Relaxed structures: amorphous Ge15S85

A learned potential made each cell by melting and quenching, and set its density. DFT then relaxed only the atoms.

A cell of the glass (12 Ge and 68 S atoms), relaxed in r2SCAN-D3:
80
Lattice="13.1622 0 0 0 13.1622 0 0 0 13.1622" pbc="T T T"
S 3.715 2.234 0.215
S 4.907 7.418 0.157
Ge 10.786 13.107 0.317
S 2.777 4.054 0.461
S 8.697 3.809 0.654
Ge 7.983 5.937 0.687
S 5.761 5.74 0.961
S 11.941 8.666 0.998
S 0.948 3.613 1.267
Ge 5.598 2.216 1.455
S 9.097 12.314 1.526
S 4.46 8.657 1.73
S 11.619 1.384 1.803
S 5.998 9.999 1.94
S 5.641 0.027 1.97
S 2.276 12.869 2.053
S 9.003 8.702 2.418
S 9.082 6.65 2.503
S 1.722 10.941 2.554
Ge 10.042 0.47 3.092
S 3.966 0.088 3.18
S 5.5 3.452 3.382
Ge 1.158 4.16 3.444
S 7.322 9.381 3.389
S 2.481 6.018 3.501
S 1.097 7.469 3.557
S 8.996 2.379 3.707
S 11.695 10.853 3.703
S 12.152 4.426 4.012
S 0.559 10.963 4.231
S 5.887 2.029 4.799
S 1.926 2.559 4.829
S 10.721 12.304 4.776
S 5.355 6.404 4.949
S 0.078 1.678 5.178
S 7.872 2.313 5.392
S 7.321 6.471 5.476
S 0.775 7.941 5.664
S 12.174 3.31 5.765
S 4.34 7.798 6.086
S 9.723 8.353 6.457
S 1.01 6.197 6.626
S 11.167 9.709 7.014
S 7.734 5.34 7.138
S 3.867 11.969 7.199
S 3.81 4.288 7.255
Ge 3.145 6.404 7.405
S 5.786 12.313 7.578
S 9.014 13.009 7.952
S 10.5 1.258 8.182
Ge 10.057 11.068 8.421
Ge 9.159 7.976 8.598
S 3.184 10.546 8.73
S 7.423 6.567 8.77
S 6.799 2.636 8.901
Ge 4.721 3.458 9.103
Ge 5.698 0.718 9.275
S 8.386 9.944 9.329
S 3.632 1.522 9.376
S 3.095 7.294 9.462
S 11.939 4.155 9.565
S 11.075 7.575 9.712
S 11.831 11.494 9.663
S 4.663 10.252 10.023
Ge 11.394 0.454 10.089
S 9.962 4.215 10.132
S 0.256 1.318 10.357
S 2.788 5.597 10.579
S 4.673 4.818 10.86
S 12.945 3.188 11.09
Ge 10.227 6.189 11.213
S 6.293 12.868 11.206
S 4.591 11.774 11.48
S 9.888 0.864 11.664
S 8.399 7.191 12.051
S 11.201 9.968 12.748
S 11.712 5.673 12.837
S 7.136 2.75 13.012
S 12.972 7.277 13.046
S 12.394 11.64 12.964

A cell of the glass (12 Ge and 68 S atoms), relaxed in r2SCAN-D3:
80
Lattice="13.1622 0 0 0 13.1622 0 0 0 13.1622" pbc="T T T"
S 10.42 1.552 0.1
S 9.652 10.217 0.34
S 7.623 10.399 0.648
S 11.605 3.152 0.8
S 0.929 7.32 0.823
S 3.517 9.891 0.75
Ge 1.317 9.489 0.934
S 7.646 4.753 1.071
S 7.066 6.757 1.199
S 8.925 1.32 1.44
S 6.098 3.543 1.533
S 0.404 0.236 1.569
S 2.04 4.549 2.101
Ge 1.887 6.659 2.748
S 10.876 7.455 2.712
S 0.41 10.246 2.818
S 3.643 1.679 2.896
S 9.943 0.36 3.047
S 4.029 7.329 3.071
Ge 1.793 0.521 3.31
S 8.892 11.94 3.692
Ge 12.524 8.556 3.789
Ge 2.916 3.55 3.872
S 9.701 3.593 3.893
S 0.243 1.806 4.333
S 9.936 6.835 4.441
S 4.029 8.863 4.421
S 0.745 7.009 4.612
S 2.637 12.115 4.637
S 7.83 3.23 4.673
S 7.223 12.688 4.68
S 4.545 4.727 4.864
S 10.661 4.988 5.031
S 12.068 11.567 5.341
S 1.478 2.977 5.496
S 11.604 9.582 5.598
Ge 8.058 1.284 5.809
Ge 1.011 11.767 6.132
S 10.191 1.054 6.377
S 4.95 3.486 6.468
Ge 4.654 8.139 6.489
S 6.609 7.006 6.574
S 7.948 8.584 6.734
S 1.452 9.827 7.133
S 5.107 10.124 7.421
S 2.993 7.066 7.595
S 6.836 1.281 7.707
S 1.188 0.064 7.843
S 3.537 3.882 7.905
S 3.168 12.845 8.229
S 12.032 4.167 8.386
Ge 3.138 10.589 8.362
Ge 9.773 0.446 8.467
S 7.706 12.75 8.512
S 10.022 3.796 8.562
S 8.158 9.07 8.686
S 3.986 5.689 8.768
S 11.218 12.005 9.052
S 9.793 7.835 9.314
S 12.49 5.616 9.793
S 9.871 2.222 9.866
S 6.439 4.005 10.089
S 2.747 9.561 10.316
S 7.68 5.544 10.645
S 10.842 8.922 10.629
S 11.23 12.52 11.041
S 6.552 7.212 11.085
S 5.798 10.837 11.12
S 12.845 0.614 11.323
S 6.36 2.555 11.562
S 13.057 4.818 11.565
Ge 3.701 10.823 11.881
S 3.062 12.948 12.114
S 0.187 10.487 12.473
S 6.883 11.847 12.549
S 10.177 8.464 12.575
Ge 0.968 12.563 12.731
S 11.361 4.811 12.846
S 4.99 3.181 12.935
S 5.638 6.947 12.917

A cell of the glass (12 Ge and 68 S atoms), relaxed in r2SCAN-D3:
80
Lattice="13.1622 0 0 0 13.1622 0 0 0 13.1622" pbc="T T T"
S 9.012 10.97 0.246
S 7.574 5.972 0.458
S 10.574 1.419 0.706
Ge 11.554 3.444 0.834
S 4.012 12.526 1.013
S 0.621 3.241 1.074
S 10.172 9.647 1.288
S 7.227 11.145 1.279
S 4.212 3.05 1.402
S 6.414 9.265 1.383
S 7.774 4.241 1.512
S 4.83 6.277 2.235
Ge 4.545 1.112 2.301
S 10.267 0.993 2.687
S 11.171 4.519 2.75
S 11.248 10.653 2.713
S 6.774 1.023 2.831
Ge 5.8 4.125 2.841
Ge 0.229 4.381 2.947
S 1.185 6.401 2.942
S 1.817 10.311 2.867
S 3.687 9.407 3.438
S 12.099 0.527 3.515
Ge 3.273 6.188 3.729
S 3.155 1.151 4.057
S 4.718 10.97 4.316
S 11.479 6.991 4.614
S 10.345 10.345 4.569
S 1.223 11.059 4.64
S 6.96 0.819 4.874
S 0.753 3.551 4.938
S 3.384 8.155 5.004
Ge 3.035 12.355 5.038
Ge 12.323 2.009 5.205
S 3.586 4.624 5.317
S 7.551 12.098 5.383
S 9.655 12.037 5.463
S 10.39 3.067 5.704
S 5.602 4.966 5.673
S 9.826 6.913 5.786
S 12.901 7.956 5.964
S 12.952 0.787 7.018
S 1.803 1.246 7.285
S 9.595 2.08 7.303
S 2.834 12.647 7.254
S 7.721 9.316 7.449
S 11.698 8.434 7.488
S 10.675 6.606 7.643
Ge 5.377 5.268 7.877
S 4.069 7.061 8.26
S 7.473 5.752 8.42
S 4.703 3.229 8.466
S 8.152 10.841 8.797
S 0.326 3.823 8.855
S 10.057 3.12 9.068
Ge 7.19 7.862 9.081
S 0.211 5.915 9.526
S 1.995 9.692 9.643
S 5.06 8.05 9.769
S 9.58 9.928 9.905
S 0.018 10.066 10.155
S 11.042 1.898 10.278
S 0.026 2.554 10.295
Ge 5.125 3.053 10.647
S 0.138 12.037 10.63
S 7.041 1.89 10.722
S 8.484 8.408 10.841
S 4.815 11.55 10.811
S 3.488 1.721 11.358
S 0.776 5.906 11.448
Ge 2.939 10.587 11.49
S 5.134 5.096 11.556
S 7.188 5.491 11.688
Ge 4.773 0.114 12.226
S 10.939 4.737 12.263
S 1.322 11.936 12.336
S 6.838 0.909 12.52
S 12.187 6.32 12.521
S 5.409 8.691 12.856
S 3.386 9.03 13.084

A cell of the glass (12 Ge and 68 S atoms), relaxed in r2SCAN-D3:
80
Lattice="13.1622 0 0 0 13.1622 0 0 0 13.1622" pbc="T T T"
Ge 1.108 3.484 0.147
S 10.079 3.86 0.138
S 12.362 6.26 0.119
S 5.418 5.153 0.323
S 0.595 10.7 0.477
S 6.458 2.092 0.643
S 6.106 8.355 0.558
Ge 2.639 9.772 0.567
Ge 5.916 10.561 0.636
S 12.84 1.999 1.013
S 9.155 10.729 1.051
S 4.562 1.766 1.373
S 2.432 7.805 1.631
S 4.003 11.195 1.602
S 9.556 8.814 1.651
S 1.907 4.249 2.092
S 7.459 11.327 2.067
S 8.219 5.574 2.252
S 0.252 10.654 2.509
Ge 0.615 2.628 2.93
S 12.634 8.781 2.94
S 3.728 7.872 3.234
S 11.636 5.104 3.429
S 6.726 6.374 3.449
S 10.653 8.964 3.4
S 1.612 0.741 3.571
S 9.06 2.477 3.867
Ge 9.472 4.676 3.891
S 4.325 3.717 4.433
S 12.508 3.601 4.536
S 7.841 7.4 4.795
S 2.767 8.551 4.862
S 1.514 6.878 5.262
S 4.629 0.302 5.438
Ge 2.59 1.254 5.506
S 5.986 3.798 5.639
S 2.703 3.488 5.678
S 8.821 5.82 5.742
S 11.324 0.268 5.934
Ge 9.634 1.757 5.892
S 13.142 7.696 6.295
Ge 5.978 1.728 6.525
S 7.923 0.626 6.797
S 12.747 1.424 7.084
S 10.283 3.508 7.134
S 1.305 0.367 7.186
S 10.129 9.425 7.195
S 8.258 10.172 7.42
S 3.548 5.52 8.207
S 10.331 7.64 8.243
S 0.43 4.933 8.361
Ge 0.727 7.166 8.367
S 5.103 2.386 8.49
S 8.651 3.645 8.467
S 2.943 7.437 8.709
S 4.72 11.075 8.666
S 2.218 4.398 9.258
S 8.29 11.135 9.268
S 3.888 12.644 9.689
S 5.347 0.905 9.889
S 9.472 4.788 9.937
S 13.058 8.576 9.915
S 11.649 0.313 10.14
S 11.07 8.034 10.104
S 6.309 8.168 10.138
Ge 6.353 10.397 10.099
S 12.254 2.215 10.71
S 8.747 1.357 10.932
Ge 10.191 3.054 11.202
S 3.226 9.397 11.604
S 11.195 12.47 11.818
Ge 4.919 7.963 11.871
S 6.376 11.678 11.919
S 2.678 2.561 11.985
S 0.391 5.197 12.001
S 4.102 5.875 12.095
S 6.397 3.62 12.434
S 9.531 0.46 12.587
S 10.412 5.817 12.773
S 3.322 0.96 13.116

A cell of the glass (12 Ge and 68 S atoms), relaxed in r2SCAN-D3:
80
Lattice="13.1622 0 0 0 13.1622 0 0 0 13.1622" pbc="T T T"
S 2.305 10.328 0.196
S 10.946 2.909 0.508
S 12.42 11.627 0.517
S 8.686 0.485 0.858
Ge 0.966 1.945 0.87
S 2.311 3.735 0.92
Ge 4.207 0.775 1.057
S 9.112 2.557 1.159
S 5.437 12.076 1.407
S 5.624 2.201 2.041
S 12.257 2.21 2.048
S 2.235 0.536 2.075
Ge 6.904 0.37 2.221
S 2.653 10.027 2.158
S 3.145 7.98 2.276
S 11.894 5.995 2.645
S 12.808 7.786 3.123
S 7.119 9.761 3.062
S 10.754 10.354 3.205
S 12.813 12.844 4.033
S 2.408 5.43 4.223
S 7.854 8.198 4.21
S 7.446 13.121 4.337
S 12.117 4.941 4.405
S 11.568 8.807 4.374
S 10.955 11.987 4.384
Ge 2.92 7.564 4.476
Ge 6.43 11.16 4.708
S 9.648 2.812 4.999
S 4.284 11.579 5.081
S 10.259 4.762 5.267
S 3.481 2.392 5.45
S 1.001 12.305 5.468
S 4.825 7.924 5.569
S 1.685 9.048 5.601
S 8.758 9.142 5.762
S 5.383 2.891 5.964
Ge 2.542 4.328 6.161
Ge 3.721 9.733 6.248
S 10.457 1.73 6.557
S 7.19 10.22 6.61
S 0.962 0.617 6.912
S 0.559 4.133 7.206
S 7.082 0.821 7.859
S 5.575 2.192 7.926
S 3.698 5.196 7.854
Ge 8.904 2.128 8.147
S 8.299 4.277 8.058
S 10.918 6.606 8.391
S 4.019 10.106 8.452
S 0.174 12.893 8.579
Ge 1.682 5.16 8.826
S 10.182 9.75 8.831
S 9.756 11.699 8.909
S 1.247 7.299 9.188
S 2.155 10.295 9.294
Ge 9.867 4.981 9.476
S 1.78 12.273 9.708
S 11.282 3.331 9.945
Ge 12.31 7.409 9.931
S 11.927 9.62 10.041
S 9.855 1.839 10.173
S 1.469 3.837 10.59
S 8.813 12.204 10.715
S 7.695 7.098 10.79
S 6.995 11.284 10.756
S 5.755 3.617 10.977
S 8.843 5.532 11.402
S 5.868 1.687 11.561
S 12.112 6.392 11.945
S 8.672 8.658 11.867
S 3.959 0.996 11.992
S 0.555 1.103 11.994
S 4.075 6.13 12.072
Ge 2.097 5.071 12.318
S 12.074 13.044 12.253
S 7.228 9.933 12.363
S 5.48 4.8 12.698
S 0.767 6.837 12.769
S 0.29 10.013 12.934

A cell of the glass (12 Ge and 68 S atoms), relaxed in r2SCAN-D3:
80
Lattice="13.1622 0 0 0 13.1622 0 0 0 13.1622" pbc="T T T"
S 9.826 2.387 0.129
S 8.02 5.485 0.278
Ge 2.925 3.34 0.393
Ge 0.735 0.606 0.594
S 8.766 7.306 0.841
S 7.268 8.709 0.82
S 1.215 5.798 1.368
S 3.189 5.235 1.574
S 3.002 11.532 1.618
S 12.021 13.103 1.622
S 5.675 2.052 1.659
Ge 2.076 9.504 1.677
S 1.754 2.126 1.841
S 7.963 4.411 2.063
S 13.081 9.303 2.258
S 6.059 3.87 2.538
S 6.095 8.482 2.496
S 11.52 3.606 2.829
S 9.148 10.396 2.955
S 8.77 1.008 3.443
S 10.979 5.522 3.361
S 2.993 8.662 3.538
Ge 7.55 9.263 4.032
Ge 0.851 8.457 4.115
S 0.881 12.968 4.166
Ge 10.262 2.466 4.296
S 0.767 6.272 4.559
S 9.98 11.338 4.599
S 4.111 0.122 4.923
S 0.292 1.647 4.91
S 8.669 12.857 5.028
S 11.984 5.965 5.1
S 8.526 7.567 5.11
S 3.895 2.119 5.373
S 9.145 4.043 5.436
S 2.351 12.339 5.448
S 5.544 5.307 5.512
S 6.501 10.379 5.678
S 11.616 1.417 5.785
S 0.111 9.512 5.948
S 5.328 8.767 6.245
Ge 6.746 7.025 6.302
S 8.019 2.742 6.629
S 1.783 4.505 6.851
Ge 6.48 4.236 7.23
S 1.716 9.149 7.193
Ge 3.741 2.052 7.63
S 2.813 6.106 7.63
S 0.013 12.701 8.035
S 1.758 2.952 8.207
S 7.368 6.049 8.205
S 3.776 13.083 8.345
S 1.471 7.503 8.391
S 9.134 11.118 8.549
S 5.269 3.226 8.775
S 8.895 9.103 8.875
S 11.573 0.49 8.979
S 0.826 11.701 9.603
S 9.898 4.397 9.659
Ge 10.771 11.787 9.928
S 9.145 2.517 10.044
S 12.49 10.312 9.978
S 4.142 0.308 10.34
S 11.813 4.405 10.415
S 5.925 9.382 10.398
S 7.908 8.807 10.639
S 6.018 12.776 10.786
S 2.677 5.654 11.21
S 1.889 3.797 11.613
S 5.693 10.949 11.697
S 12.979 1.235 11.832
S 8.307 2.38 11.912
S 9.795 12.214 11.89
S 12.42 7.259 11.979
S 11.683 5.348 12.244
Ge 1.391 6.881 12.596
Ge 11.091 0.589 12.845
S 2.57 8.757 12.799
S 4.89 2.454 12.96
S 2.165 12.224 13.03
